Relaxed surfaces of LiNbTe2 (P63/mmc)

Miller indices refer to the conventional cell with roughly a = 3.8 Å, c = 14.8 Å. A slab's termination, or an adsorbate's site, needn't be the most stable one. Unless it was free, the lattice is the bulk crystal's, which may come from another functional.

A (0001) slab (4 Li, 4 Nb and 8 Te atoms), relaxed in r2SCAN:
16
Lattice="3.7931 0 0 0 6.5698 0 0 0 29.5276" pbc="T T F"
Li 0 6.555 7.925
Te 1.897 1.138 9.325
Te 0 4.337 9.282
Nb 1.897 3.324 11.082
Nb 0 6.533 11.073
Te 1.897 1.097 12.833
Te 0 4.38 12.87
Li 0 0.021 14.743
Li 1.897 3.263 14.784
Te 0 2.188 16.695
Te 1.897 5.475 16.657
Nb 0 6.531 18.446
Nb 1.897 3.322 18.455
Te 0 2.147 20.202
Te 1.897 5.518 20.246
Li 1.897 3.3 21.603

A (0001) slab (2 Li, 2 Nb and 4 Te atoms), relaxed in r2SCAN with the first 4 atoms held:
8
Lattice="3.7931 0 0 -1.8965 3.2849 0 0 0 27.6144" pbc="T T F"
Nb 0 0 11.077
Te 1.897 1.095 12.851
Li 0 0 14.764
Te 0 2.19 16.677
Li 0 0 7.658
Te 1.897 1.095 9.281
Nb 0 0 18.452
Te 0 2.19 20.224
